Relaxed structures from a DFT study of N on O's site in a stack of amorphous SiO2 between Ru(0001) electrodes with 1.1 more O per nm²

They can include metastable forms and reference structures, such as a clean host or a free molecule. Learned potentials proposed many of the starting structures, and made any amorphous part.

A periodic cell (NO73Ru75Si36, net moment 0.3 μB), relaxed in r2SCAN:
185
Lattice="9.7515 0 0 0.3751 9.7442 0 0.5397 -0.2174 29.5115" pbc="T T T"
Ru 9.471 0.516 0.046
Ru 7.583 2.534 0.025
Ru 3.101 3.842 0.011
Ru 5.726 4.468 0.033
Ru 1.263 5.774 0.037
Ru 3.798 6.36 0.01
Ru 6.479 7.027 0.047
Ru 4.601 8.943 0.043
Ru 9.108 7.711 0.055
Ru 1.965 8.389 0.089
Ru 7.227 9.629 0.057
Ru 6.46 1.437 2.046
Ru 1.965 2.734 2.039
Ru 1.211 0.147 2.095
Ru 3.836 0.782 2.055
Ru 9.099 2.074 2.079
Ru 4.588 3.371 2.05
Ru 7.214 4.029 2.072
Ru 9.841 4.669 2.078
Ru 2.721 5.318 2.102
Ru 5.348 5.975 2.067
Ru 7.958 6.627 2.081
Ru 0.807 7.254 2.119
Ru 3.484 7.913 2.108
Ru 6.105 8.57 2.097
Ru 8.729 9.222 2.094
Ru 9.475 0.577 4.224
Ru 2.364 1.228 4.219
Ru 4.982 1.864 4.211
Ru 7.598 2.511 4.226
Ru 0.48 3.164 4.23
Ru 3.104 3.807 4.223
Ru 5.726 4.461 4.226
Ru 8.359 5.11 4.221
Ru 1.227 5.751 4.226
Ru 3.862 6.409 4.229
Ru 6.475 7.054 4.241
Ru 9.106 7.71 4.244
Ru 1.977 8.359 4.225
Ru 4.606 9.019 4.223
Ru 7.224 9.667 4.232
Ru 1.23 0.129 6.362
Ru 3.855 0.78 6.373
Ru 6.474 1.432 6.396
Ru 9.106 2.084 6.369
Ru 1.975 2.732 6.373
Ru 4.604 3.375 6.385
Ru 7.224 4.028 6.369
Ru 9.852 4.678 6.373
Ru 2.731 5.33 6.391
Ru 5.34 5.972 6.375
Ru 7.984 6.606 6.358
Ru 0.876 7.277 6.358
Ru 3.477 7.93 6.377
Ru 6.092 8.579 6.37
Ru 8.738 9.237 6.359
Ru 9.5 0.599 8.413
Ru 2.356 1.227 8.428
Ru 4.974 1.879 8.427
Ru 7.596 2.494 8.423
Ru 0.506 3.155 8.425
Ru 3.095 3.809 8.428
Ru 5.706 4.433 8.431
Ru 8.341 5.087 8.441
Ru 1.272 5.763 8.429
Ru 3.844 6.417 8.439
Ru 6.516 7.11 8.417
Ru 9.088 7.752 8.39
Ru 1.989 8.377 8.428
Ru 4.567 9.015 8.433
Ru 7.25 9.668 8.438
O 7.811 7.865 10.03
O 8.106 5.253 10.371
Si 8.095 6.673 11.167
O 9.568 6.913 11.807
O 6.882 6.741 12.186
O 5.508 8.945 12.608
N 4.203 6.485 12.785
O 2.651 0.507 12.889
Si 5.604 7.323 13.018
O 1.693 5.543 13.163
Si 0.663 6.793 13.194
Si 4.184 0.189 13.462
O 1.479 8.16 13.455
Si 3.246 5.566 13.773
O 4.92 1.573 13.885
O 3.929 4.08 13.994
Si 2.377 9.305 14.103
O 9.282 6.734 14.354
O 6.149 7.284 14.552
O 0.416 2.679 14.742
O 7.932 4.363 14.704
O 3.899 9.004 14.681
Si 4.333 2.773 14.84
O 1.179 0.314 15.278
O 2.896 6.104 15.305
Si 8.604 5.744 15.404
O 2.986 2.191 15.496
Si 9.022 3.477 15.543
Si 1.452 1.856 15.704
O 5.373 3.016 16.072
Si 6.211 7.205 16.137
O 9.712 4.839 16.196
O 7.627 6.473 16.444
O 8.477 2.501 16.748
O 5.007 6.356 16.827
Si 3.378 6.5 16.768
O 6.268 8.691 16.763
O 3.022 8.041 17.166
O 1.172 2.284 17.257
Si 5.602 2.708 17.649
O 6.264 1.25 17.936
Si 9.515 2.57 18.032
O 2.638 5.64 17.955
Si 6.16 9.477 18.157
O 4.163 2.801 18.395
O 6.558 3.79 18.36
Si 3.35 8.62 18.639
O 9.173 4.004 18.732
O 4.635 9.574 18.669
O 2.102 9.5 19.104
O 9.552 1.507 19.261
Si 7.697 4.423 19.287
O 7.372 6.002 19.32
O 6.988 8.676 19.29
Si 2.775 5.962 19.553
O 3.655 7.34 19.621
Si 3.615 3.054 19.881
Si 1.175 0.987 19.972
O 2.241 2.213 20.105
Si 7.507 7.4 20.106
O 3.398 4.627 20.196
O 9.069 7.633 20.383
O 1.495 6.309 20.474
O 7.691 3.832 20.808
O 4.774 2.656 20.966
O 0.84 0.371 21.417
Si 10.033 6.822 21.386
O 6.754 7.223 21.546
O 9.349 5.505 22.047
Si 8.48 4.149 22.17
O 3.584 1.032 22.502
Si 4.652 2.249 22.507
O 10.283 7.863 22.608
O 9.413 2.912 22.687
Si 1.28 9.293 22.791
Si 6.69 7.86 23.02
O 7.748 9.12 23.086
O 5.981 1.621 23.177
O 7.349 4.334 23.308
O 5.221 8.49 23.253
O 2.695 8.719 23.319
O 4.154 3.493 23.435
Si 4.041 9.531 23.523
O 0.531 0.686 23.912
Si 6.943 0.637 24.019
Si 9.511 2.102 24.096
O 6.943 6.751 24.185
O 8.058 1.62 24.617
Si 7.07 5.195 24.632
Si 4.214 4.121 24.921
O 3.788 0.505 24.978
O 3.269 5.408 25.103
O 10.103 3.102 25.244
O 6.288 -0.155 25.266
O 5.714 4.594 25.296
O 8.244 4.978 25.722
O 3.639 2.991 25.977
Si 9.634 4.322 26.241
O 0.954 5.55 26.244
Si 3.822 1.434 26.281
O 2.714 7.668 26.334
Si 2.491 6.039 26.378
Si 5.972 -0.186 26.827
O 5.272 1.309 27.092
O 2.734 0.621 27.221
O 5.06 8.571 27.245
Si 3.348 8.671 27.473
O 7.688 9.218 27.591
O 9.467 3.735 27.762
O 3.075 5.466 27.805
Ru 2.834 0.997 29.508
Ru 5.48 1.669 29.483
Ru 0.954 2.967 29.506
Ru 8.888 4.867 29.504

A periodic cell (NO73Ru75Si36), relaxed in r2SCAN:
185
Lattice="9.7515 0 0 0.3751 9.7442 0 0.5397 -0.2174 29.5115" pbc="T T T"
Ru 9.368 0.505 0.128
Ru 2.199 1.203 0.068
Ru 4.842 1.873 0.059
Ru 7.469 2.515 0.118
Ru 0.311 3.171 0.074
Ru 2.999 3.83 0.096
Ru 5.622 4.454 0.124
Ru 8.245 5.068 0.056
Ru 1.162 5.758 0.11
Ru 3.697 6.347 0.097
Ru 6.377 7.009 0.136
Ru 9.003 7.702 0.139
Ru 1.873 8.384 0.141
Ru 4.508 8.939 0.116
Ru 7.124 9.62 0.139
Ru 3.726 0.766 2.138
Ru 6.35 1.421 2.136
Ru 1.854 2.718 2.118
Ru 4.478 3.353 2.14
Ru 1.106 0.131 2.17
Ru 8.99 2.063 2.17
Ru 7.112 4.015 2.156
Ru 9.73 4.657 2.158
Ru 2.608 5.302 2.188
Ru 5.239 5.96 2.162
Ru 7.854 6.606 2.166
Ru 0.705 7.243 2.198
Ru 3.375 7.903 2.183
Ru 5.995 8.556 2.186
Ru 8.617 9.211 2.177
Ru 9.365 0.559 4.311
Ru 2.252 1.208 4.317
Ru 4.867 1.844 4.317
Ru 7.479 2.492 4.326
Ru 0.362 3.15 4.319
Ru 2.993 3.785 4.321
Ru 5.605 4.434 4.322
Ru 8.239 5.097 4.318
Ru 1.112 5.736 4.309
Ru 3.743 6.392 4.319
Ru 6.361 7.043 4.325
Ru 8.993 7.699 4.323
Ru 1.869 8.347 4.307
Ru 4.492 9.002 4.323
Ru 7.105 9.656 4.326
Ru 7.871 6.596 6.439
Ru 0.754 7.246 6.44
Ru 8.599 9.223 6.436
Ru 1.113 0.112 6.462
Ru 3.74 0.767 6.498
Ru 6.338 1.423 6.509
Ru 8.975 2.073 6.476
Ru 1.855 2.716 6.46
Ru 4.487 3.331 6.515
Ru 7.116 4.013 6.479
Ru 9.726 4.655 6.473
Ru 2.603 5.303 6.481
Ru 5.214 5.944 6.461
Ru 3.362 7.914 6.474
Ru 5.973 8.568 6.481
Ru 9.368 0.584 8.49
Ru 2.204 1.184 8.523
Ru 7.519 2.51 8.533
Ru 0.337 3.157 8.526
Ru 2.967 3.823 8.527
Ru 5.57 4.431 8.519
Ru 1.125 5.727 8.517
Ru 3.696 6.374 8.529
Ru 6.363 6.976 8.486
Ru 9 7.763 8.468
Ru 1.889 8.34 8.506
Ru 4.43 8.981 8.542
Ru 7.18 9.614 8.549
Ru 8.217 5.139 8.587
Ru 4.822 1.781 8.669
O 8.189 8.671 10.212
O 7.248 6.16 10.264
O 4.572 1.155 10.758
Si 7.788 7.411 11.187
O 9.207 6.969 11.872
O 6.579 7.92 12.144
Si 4.037 1.103 12.239
O 2.378 1.129 12.422
N 4.219 6.509 12.732
O 1.533 8.371 12.827
O 1.638 5.734 13.015
Si 0.624 6.998 13.001
O 4.272 9.219 12.999
Si 5.249 7.694 13.075
Si 2.53 9.521 13.325
O 4.798 2.024 13.35
Si 3.162 5.743 13.718
O 3.72 4.264 14.17
O 8.312 4.401 14.34
O 9.498 7 14.377
O 0.701 2.631 14.593
O 5.837 7.813 14.577
Si 4.39 2.904 14.69
O 1.687 0.2 14.822
Si 8.788 5.794 15.172
O 2.785 6.467 15.178
Si 9.3 3.514 15.311
Si 1.708 1.708 15.494
O 3.252 2.07 15.453
O 5.546 3.006 15.86
O 9.871 4.903 16.028
O 7.549 6.363 16.009
Si 6.184 7.225 16.025
O 8.664 2.554 16.491
O 4.982 6.295 16.61
Si 3.382 6.661 16.648
O 6.413 8.532 16.921
O 1.288 2.017 17.046
O 3.3 8.232 17.088
Si 5.768 2.708 17.466
O 6.428 1.238 17.753
Si 9.659 2.503 17.818
O 2.602 5.847 17.843
O 6.736 3.782 18.189
Si 6.338 9.499 18.187
O 4.351 2.79 18.261
O 9.335 3.951 18.532
Si 3.559 8.687 18.624
O 4.452 -0.083 18.743
O 9.676 1.475 19.083
Si 7.877 4.426 19.126
O 2.262 9.469 19.122
O 7.516 6.017 19.171
O 7.189 8.761 19.344
Si 2.897 6.023 19.451
O 3.861 7.344 19.511
Si 3.75 3.053 19.737
Si 1.278 1.004 19.881
O 2.353 2.234 19.93
O 3.527 4.639 19.955
Si 7.665 7.389 20.038
O 9.245 7.555 20.247
O 1.718 6.363 20.5
O 7.895 3.872 20.662
O 4.834 2.679 20.908
O 0.885 0.472 21.346
Si 10.179 6.83 21.337
O 6.923 7.211 21.484
O 9.507 5.507 21.993
Si 8.581 4.183 22.09
O 3.609 1.067 22.449
Si 4.673 2.284 22.462
O 10.307 7.935 22.518
O 9.456 2.941 22.68
Si 1.32 9.357 22.71
Si 6.744 7.872 22.95
O 5.265 8.511 23.123
O 7.768 9.151 23.076
O 5.972 1.645 23.191
O 7.387 4.402 23.158
O 2.731 8.747 23.206
O 4.14 3.539 23.358
Si 4.082 9.543 23.451
O 0.559 0.711 23.858
Si 6.942 0.648 24.029
Si 9.532 2.119 24.086
O 6.943 6.76 24.121
Si 7.093 5.192 24.533
O 8.073 1.634 24.589
O 3.799 0.457 24.935
Si 4.222 4.112 24.875
O 5.747 4.556 25.184
O 3.304 5.401 25.159
O 6.309 -0.154 25.286
O 10.112 3.085 25.266
O 8.264 4.968 25.621
O 3.643 2.95 25.888
Si 3.799 1.397 26.242
Si 9.619 4.319 26.247
O 0.955 5.532 26.242
Si 2.49 6.008 26.43
O 2.706 7.637 26.397
Si 5.947 -0.182 26.852
O 5.228 1.302 27.084
O 2.702 0.603 27.189
O 5.038 8.569 27.287
Si 3.324 8.674 27.517
O 7.644 9.253 27.662
O 9.4 3.784 27.777
O 3.019 5.429 27.877

A periodic cell (NO73Ru75Si36, net moment 2 μB), relaxed in HSE06:
185
Lattice="9.7515 0 0 0.3751 9.7442 0 0.5397 -0.2174 29.5115" pbc="T T T"
Ru 2.306 1.188 0.034
Ru 4.942 1.861 0.005
Ru 0.412 3.193 0.033
Ru 8.359 5.043 0.034
Ru 9.485 0.501 0.075
Ru 7.606 2.538 0.061
Ru 3.104 3.849 0.052
Ru 5.734 4.463 0.066
Ru 1.289 5.756 0.081
Ru 3.769 6.349 0.057
Ru 6.508 7.031 0.078
Ru 9.105 7.709 0.084
Ru 1.99 8.373 0.143
Ru 4.607 8.928 0.078
Ru 7.231 9.615 0.093
Ru 6.468 1.43 2.048
Ru 1.971 2.724 2.047
Ru 1.216 0.138 2.122
Ru 3.848 0.767 2.062
Ru 9.108 2.059 2.091
Ru 4.601 3.362 2.057
Ru 7.214 4.021 2.083
Ru 9.846 4.66 2.088
Ru 2.725 5.305 2.115
Ru 5.356 5.964 2.079
Ru 7.972 6.611 2.092
Ru 0.812 7.241 2.139
Ru 3.499 7.901 2.127
Ru 6.114 8.559 2.112
Ru 8.739 9.213 2.099
Ru 9.477 0.574 4.208
Ru 2.381 1.219 4.202
Ru 4.991 1.857 4.192
Ru 7.609 2.498 4.214
Ru 0.487 3.154 4.218
Ru 3.111 3.796 4.204
Ru 5.727 4.454 4.214
Ru 8.366 5.097 4.213
Ru 1.232 5.742 4.22
Ru 3.877 6.395 4.215
Ru 6.481 7.041 4.22
Ru 9.122 7.695 4.229
Ru 1.983 8.343 4.208
Ru 4.616 9.013 4.203
Ru 7.232 9.664 4.213
Ru 1.237 0.114 6.316
Ru 3.871 0.767 6.33
Ru 9.109 2.072 6.328
Ru 1.991 2.727 6.33
Ru 7.237 4.013 6.334
Ru 9.854 4.663 6.345
Ru 5.353 5.965 6.339
Ru 7.994 6.591 6.309
Ru 0.886 7.269 6.319
Ru 3.491 7.922 6.341
Ru 6.093 8.572 6.322
Ru 8.755 9.229 6.307
Ru 6.478 1.426 6.367
Ru 4.608 3.361 6.351
Ru 2.738 5.312 6.355
Ru 9.512 0.578 8.344
Ru 2.361 1.217 8.349
Ru 6.563 7.113 8.336
Ru 9.07 7.737 8.311
Ru 4.989 1.877 8.368
Ru 7.603 2.488 8.368
Ru 0.53 3.147 8.363
Ru 3.083 3.798 8.357
Ru 5.725 4.42 8.374
Ru 8.344 5.085 8.389
Ru 1.291 5.749 8.369
Ru 3.824 6.409 8.368
Ru 2.02 8.356 8.358
Ru 4.571 8.998 8.367
Ru 7.28 9.629 8.361
O 7.826 7.878 9.939
O 8.06 5.28 10.289
Si 8.081 6.693 11.108
O 9.557 6.895 11.747
O 6.865 6.811 12.105
O 5.483 8.987 12.561
O 2.627 0.521 12.837
N 4.199 6.512 12.754
Si 5.576 7.355 12.965
O 1.7 5.557 13.113
Si 0.658 6.79 13.139
Si 4.157 0.213 13.425
O 1.436 8.181 13.391
Si 3.258 5.598 13.731
O 4.884 1.595 13.868
O 3.915 4.1 14.001
Si 2.347 9.314 14.041
O 9.278 6.704 14.294
O 6.163 7.354 14.49
O 3.863 9.029 14.634
O 10.12 2.675 14.72
O 7.907 4.357 14.683
Si 4.299 2.788 14.834
O 1.146 0.318 15.218
O 2.876 6.131 15.267
Si 8.588 5.742 15.359
O 2.945 2.2 15.464
Si 8.988 3.474 15.531
Si 1.415 1.851 15.664
O 5.327 3.001 16.088
Si 6.212 7.244 16.07
O 9.676 4.836 16.175
O 7.614 6.491 16.382
O 8.448 2.502 16.74
Si 3.371 6.521 16.723
O 6.294 8.713 16.732
O 4.999 6.409 16.756
O 1.138 2.265 17.222
O 2.99 8.048 17.154
Si 5.588 2.699 17.659
O 6.261 1.248 17.943
O 2.666 5.641 17.921
Si 9.496 2.559 18.012
Si 6.166 9.47 18.135
O 4.166 2.781 18.432
O 6.54 3.781 18.381
Si 3.344 8.619 18.62
O 4.638 9.554 18.635
O 9.153 3.988 18.723
O 2.117 9.509 19.114
O 9.557 1.504 19.249
Si 7.688 4.411 19.297
O 7.36 5.988 19.349
O 6.977 8.659 19.273
Si 2.773 5.963 19.517
O 3.646 7.34 19.602
Si 3.605 3.06 19.904
Si 1.177 0.994 19.969
O 2.232 2.225 20.116
Si 7.49 7.399 20.11
O 3.385 4.636 20.184
O 1.478 6.313 20.419
O 9.05 7.634 20.387
O 7.711 3.83 20.823
O 4.739 2.669 21.018
O 0.854 0.389 21.422
Si 10.041 6.826 21.36
O 6.737 7.261 21.557
O 9.373 5.512 22.041
Si 8.5 4.163 22.179
O 3.561 1.062 22.592
Si 4.638 2.263 22.557
O 10.313 7.87 22.576
O 9.425 2.934 22.721
Si 1.286 9.305 22.79
Si 6.676 7.873 23.039
O 7.736 9.125 23.137
O 5.962 1.62 23.224
O 7.376 4.362 23.321
O 5.216 8.512 23.296
O 2.686 8.739 23.365
O 4.165 3.513 23.486
Si 4.033 9.543 23.586
O 0.509 0.689 23.912
Si 6.931 0.642 24.062
Si 9.506 2.107 24.116
O 6.932 6.76 24.199
O 8.052 1.63 24.634
Si 7.092 5.21 24.648
Si 4.247 4.12 24.974
O 3.785 0.48 25.062
O 3.304 5.4 25.182
O 6.29 -0.129 25.33
O 10.092 3.092 25.284
O 5.75 4.594 25.327
O 8.27 5.004 25.738
O 3.691 2.977 26.027
Si 9.639 4.321 26.275
O 0.979 5.53 26.292
Si 3.843 1.423 26.351
Si 2.508 6.03 26.44
O 2.734 7.657 26.396
Si 5.987 -0.193 26.892
O 5.287 1.298 27.181
O 2.759 0.62 27.307
O 5.073 8.571 27.331
Si 3.357 8.659 27.537
O 7.701 9.185 27.642
O 9.459 3.742 27.801
O 3.084 5.461 27.873

A periodic cell (NO73Ru75Si36, net moment 1.8 μB), relaxed in HSE06:
185
Lattice="9.7515 0 0 0.3751 9.7442 0 0.5397 -0.2174 29.5115" pbc="T T T"
Ru 2.205 1.179 0.101
Ru 4.841 1.848 0.091
Ru 0.306 3.179 0.113
Ru 3 3.833 0.137
Ru 8.255 5.028 0.102
Ru 3.667 6.333 0.142
Ru 9.381 0.491 0.164
Ru 7.492 2.513 0.152
Ru 5.626 4.453 0.157
Ru 1.182 5.737 0.15
Ru 6.399 7.014 0.166
Ru 9.002 7.7 0.166
Ru 1.893 8.37 0.199
Ru 4.515 8.923 0.152
Ru 7.128 9.609 0.175
Ru 3.736 0.753 2.142
Ru 6.353 1.412 2.137
Ru 1.86 2.708 2.13
Ru 4.485 3.346 2.148
Ru 1.11 0.124 2.192
Ru 8.993 2.043 2.185
Ru 7.108 4.005 2.169
Ru 9.732 4.649 2.163
Ru 2.611 5.289 2.196
Ru 5.241 5.948 2.177
Ru 7.864 6.589 2.173
Ru 0.706 7.229 2.216
Ru 3.387 7.892 2.202
Ru 6.002 8.549 2.198
Ru 8.623 9.199 2.185
Ru 9.368 0.556 4.297
Ru 2.264 1.203 4.3
Ru 4.877 1.837 4.304
Ru 7.487 2.48 4.309
Ru 0.367 3.14 4.302
Ru 2.997 3.772 4.303
Ru 5.604 4.423 4.308
Ru 8.247 5.084 4.313
Ru 1.112 5.729 4.298
Ru 3.754 6.376 4.305
Ru 6.364 7.034 4.303
Ru 9.006 7.681 4.308
Ru 1.869 8.331 4.288
Ru 4.501 8.998 4.302
Ru 7.107 9.654 4.308
Ru 1.121 0.088 6.414
Ru 8.975 2.067 6.434
Ru 1.856 2.712 6.41
Ru 7.117 3.996 6.428
Ru 9.729 4.637 6.44
Ru 2.601 5.286 6.439
Ru 5.221 5.933 6.417
Ru 7.88 6.583 6.394
Ru 0.757 7.232 6.402
Ru 3.368 7.91 6.427
Ru 5.973 8.559 6.434
Ru 8.605 9.213 6.389
Ru 3.758 0.749 6.459
Ru 6.335 1.411 6.488
Ru 4.492 3.318 6.471
Ru 9.374 0.55 8.416
Ru 2.212 1.156 8.447
Ru 3.689 6.351 8.446
Ru 6.408 6.953 8.412
Ru 8.983 7.756 8.393
Ru 1.908 8.328 8.434
Ru 7.536 2.499 8.476
Ru 0.355 3.148 8.458
Ru 2.963 3.822 8.458
Ru 5.579 4.443 8.459
Ru 8.22 5.144 8.524
Ru 1.139 5.703 8.451
Ru 4.419 8.968 8.478
Ru 7.199 9.594 8.488
Ru 4.831 1.741 8.644
O 8.216 8.666 10.131
O 7.274 6.167 10.195
O 4.569 1.26 10.738
Si 7.808 7.419 11.12
O 9.221 6.994 11.83
O 6.593 7.932 12.07
Si 4.037 1.148 12.212
O 2.378 1.149 12.385
N 4.23 6.555 12.711
O 1.536 8.394 12.809
O 4.284 9.252 12.943
O 1.666 5.763 12.974
Si 0.635 7.012 12.963
Si 5.274 7.73 13.023
Si 2.544 9.542 13.286
O 4.781 2.033 13.363
Si 3.183 5.775 13.691
O 3.771 4.306 14.132
O 8.274 4.402 14.341
O 9.505 6.979 14.333
O 5.882 7.86 14.516
O 0.632 2.613 14.58
Si 4.378 2.934 14.689
O 1.722 0.225 14.787
Si 8.78 5.797 15.144
O 2.789 6.47 15.157
Si 9.253 3.508 15.312
O 3.193 2.166 15.441
Si 1.675 1.724 15.47
O 5.511 3.005 15.888
O 9.842 4.895 16.012
O 7.559 6.408 15.975
Si 6.2 7.276 15.971
O 8.628 2.558 16.5
O 4.995 6.357 16.558
Si 3.388 6.671 16.623
O 6.423 8.581 16.869
O 1.245 2.001 17.023
O 3.257 8.23 17.083
Si 5.75 2.71 17.491
O 6.417 1.245 17.776
Si 9.636 2.496 17.816
O 2.641 5.826 17.816
O 6.717 3.781 18.219
Si 6.327 9.497 18.169
O 4.347 2.785 18.308
O 9.311 3.94 18.535
Si 3.537 8.684 18.612
O 4.438 -0.102 18.71
O 9.675 1.476 19.086
O 2.258 9.481 19.125
Si 7.865 4.413 19.154
O 7.501 5.999 19.221
O 7.156 8.732 19.32
Si 2.885 6.018 19.428
O 3.835 7.345 19.501
Si 3.735 3.059 19.774
Si 1.273 1.009 19.888
O 2.34 2.241 19.946
O 3.507 4.645 19.968
Si 7.634 7.388 20.059
O 9.208 7.572 20.27
O 1.677 6.363 20.441
O 7.905 3.858 20.689
O 4.793 2.688 20.967
Si 10.172 6.836 21.322
O 0.9 0.477 21.358
O 6.888 7.249 21.508
O 9.513 5.514 21.989
Si 8.591 4.191 22.111
O 3.588 1.081 22.536
Si 4.655 2.291 22.52
O 10.334 7.937 22.5
O 9.464 2.96 22.719
Si 1.323 9.365 22.723
Si 6.722 7.882 22.987
O 7.75 9.151 23.135
O 5.956 1.64 23.235
O 7.406 4.424 23.183
O 5.25 8.525 23.189
O 2.718 8.764 23.268
O 4.141 3.545 23.422
Si 4.069 9.553 23.527
O 0.534 0.715 23.863
Si 6.927 0.652 24.079
Si 9.522 2.124 24.114
O 6.932 6.764 24.146
O 8.064 1.642 24.612
Si 7.107 5.201 24.561
Si 4.244 4.109 24.937
O 3.79 0.448 25.021
O 5.771 4.555 25.219
O 3.329 5.392 25.235
O 10.097 3.078 25.307
O 6.3 -0.124 25.354
O 8.28 4.985 25.648
O 3.684 2.941 25.953
Si 3.811 1.391 26.324
Si 9.621 4.319 26.286
O 0.971 5.517 26.285
Si 2.499 6.004 26.49
O 2.718 7.631 26.456
Si 5.952 -0.189 26.922
O 5.233 1.292 27.183
O 2.716 0.603 27.28
O 5.041 8.568 27.369
Si 3.321 8.661 27.586
O 7.65 9.22 27.712
O 9.396 3.791 27.818
O 3.022 5.427 27.939

A periodic cell (NO73Ru75Si36, net moment 2.2 μB), relaxed in HSE06:
185
Lattice="9.7515 0 0 0.3751 9.7442 0 0.5397 -0.2174 29.5115" pbc="T T T"
Ru 2.302 1.186 0.029
Ru 4.94 1.859 0
Ru 0.409 3.19 0.03
Ru 3.101 3.844 0.049
Ru 8.358 5.039 0.033
Ru 9.482 0.497 0.071
Ru 7.6 2.536 0.057
Ru 5.728 4.455 0.062
Ru 1.284 5.749 0.077
Ru 3.766 6.344 0.051
Ru 6.502 7.032 0.075
Ru 9.096 7.706 0.08
Ru 1.986 8.37 0.139
Ru 4.602 8.923 0.074
Ru 7.227 9.611 0.092
Ru 6.465 1.427 2.045
Ru 1.967 2.721 2.042
Ru 1.212 0.134 2.116
Ru 3.844 0.761 2.059
Ru 9.104 2.054 2.088
Ru 4.596 3.358 2.054
Ru 7.208 4.018 2.08
Ru 9.84 4.657 2.083
Ru 2.722 5.302 2.109
Ru 5.351 5.959 2.073
Ru 7.968 6.606 2.09
Ru 0.807 7.237 2.133
Ru 3.494 7.898 2.124
Ru 6.108 8.556 2.104
Ru 8.734 9.208 2.095
Ru 9.474 0.57 4.204
Ru 2.376 1.216 4.199
Ru 4.988 1.852 4.187
Ru 7.605 2.492 4.212
Ru 0.483 3.147 4.212
Ru 3.106 3.793 4.201
Ru 5.723 4.451 4.209
Ru 8.359 5.094 4.212
Ru 1.228 5.741 4.214
Ru 3.873 6.388 4.211
Ru 6.476 7.039 4.216
Ru 9.12 7.688 4.223
Ru 1.976 8.338 4.206
Ru 4.613 9.008 4.2
Ru 7.225 9.66 4.211
Ru 1.231 0.11 6.314
Ru 3.868 0.759 6.323
Ru 9.109 2.07 6.32
Ru 1.976 2.725 6.32
Ru 4.606 3.358 6.342
Ru 7.228 4.01 6.328
Ru 9.85 4.657 6.341
Ru 5.347 5.959 6.339
Ru 7.991 6.589 6.305
Ru 0.88 7.264 6.316
Ru 3.486 7.921 6.336
Ru 6.087 8.569 6.314
Ru 8.75 9.225 6.306
Ru 6.472 1.422 6.361
Ru 2.733 5.309 6.351
Ru 9.509 0.566 8.34
Ru 2.357 1.208 8.345
Ru 6.559 7.108 8.333
Ru 9.065 7.737 8.307
Ru 4.983 1.873 8.361
Ru 7.602 2.483 8.365
Ru 0.526 3.152 8.359
Ru 3.086 3.803 8.352
Ru 5.708 4.416 8.372
Ru 8.34 5.08 8.392
Ru 1.281 5.73 8.364
Ru 3.821 6.394 8.363
Ru 2.015 8.363 8.356
Ru 4.566 8.996 8.366
Ru 7.274 9.628 8.358
O 7.823 7.877 9.937
O 8.086 5.283 10.293
Si 8.09 6.698 11.108
O 9.564 6.908 11.748
O 6.874 6.809 12.107
O 5.496 8.989 12.566
N 4.205 6.517 12.749
O 2.638 0.523 12.837
Si 5.586 7.356 12.965
O 1.707 5.563 13.112
Si 0.665 6.797 13.14
Si 4.168 0.216 13.427
O 1.445 8.186 13.392
Si 3.265 5.603 13.729
O 4.891 1.599 13.868
O 3.926 4.108 13.997
Si 2.357 9.318 14.042
O 9.285 6.71 14.296
O 6.169 7.344 14.491
O 3.872 9.033 14.635
O 10.124 2.68 14.72
O 7.912 4.365 14.685
Si 4.306 2.793 14.831
O 1.155 0.324 15.216
O 2.886 6.136 15.265
Si 8.595 5.749 15.361
O 2.949 2.212 15.461
Si 8.993 3.479 15.531
Si 1.421 1.858 15.662
O 5.333 3.005 16.087
Si 6.218 7.246 16.071
O 9.682 4.841 16.176
O 7.623 6.499 16.385
O 8.453 2.506 16.739
Si 3.378 6.524 16.723
O 6.293 8.718 16.727
O 5.007 6.41 16.759
O 1.143 2.268 17.221
O 2.998 8.051 17.153
Si 5.592 2.702 17.658
O 6.265 1.251 17.941
O 2.671 5.644 17.919
Si 9.501 2.561 18.011
Si 6.169 9.473 18.132
O 4.17 2.784 18.43
O 6.544 3.783 18.379
Si 3.35 8.621 18.621
O 4.644 9.556 18.639
O 9.158 3.989 18.723
O 2.121 9.511 19.112
O 9.561 1.504 19.247
Si 7.693 4.412 19.295
O 7.367 5.989 19.348
O 6.985 8.659 19.264
Si 2.776 5.965 19.516
O 3.649 7.341 19.602
Si 3.608 3.062 19.902
Si 1.181 0.995 19.967
O 2.235 2.226 20.113
Si 7.495 7.401 20.107
O 3.388 4.638 20.183
O 1.481 6.314 20.417
O 9.054 7.637 20.386
O 7.713 3.83 20.821
O 4.741 2.67 21.017
O 0.859 0.389 21.421
Si 10.044 6.828 21.358
O 6.739 7.265 21.551
O 9.375 5.513 22.038
Si 8.502 4.164 22.176
O 3.561 1.063 22.588
Si 4.638 2.264 22.555
O 10.316 7.87 22.575
O 9.427 2.935 22.718
Si 1.288 9.306 22.789
Si 6.678 7.876 23.034
O 7.737 9.128 23.132
O 5.961 1.62 23.224
O 7.378 4.363 23.318
O 5.217 8.514 23.291
O 2.688 8.741 23.366
O 4.164 3.513 23.484
Si 4.034 9.544 23.583
O 0.509 0.689 23.91
Si 6.932 0.643 24.06
Si 9.506 2.108 24.114
O 6.933 6.762 24.193
O 8.052 1.632 24.632
Si 7.092 5.212 24.644
Si 4.247 4.121 24.971
O 3.79 0.482 25.058
O 3.301 5.399 25.179
O 6.294 -0.132 25.327
O 10.091 3.094 25.282
O 5.749 4.598 25.322
O 8.268 5.007 25.735
O 3.695 2.977 26.026
Si 3.846 1.422 26.349
Si 9.637 4.322 26.272
O 0.976 5.532 26.29
Si 2.506 6.03 26.437
O 2.731 7.657 26.392
Si 5.987 -0.199 26.889
O 5.289 1.293 27.179
O 2.758 0.618 27.301
O 5.07 8.567 27.326
Si 3.355 8.659 27.533
O 7.697 9.17 27.642
O 9.456 3.743 27.798
O 3.083 5.461 27.868
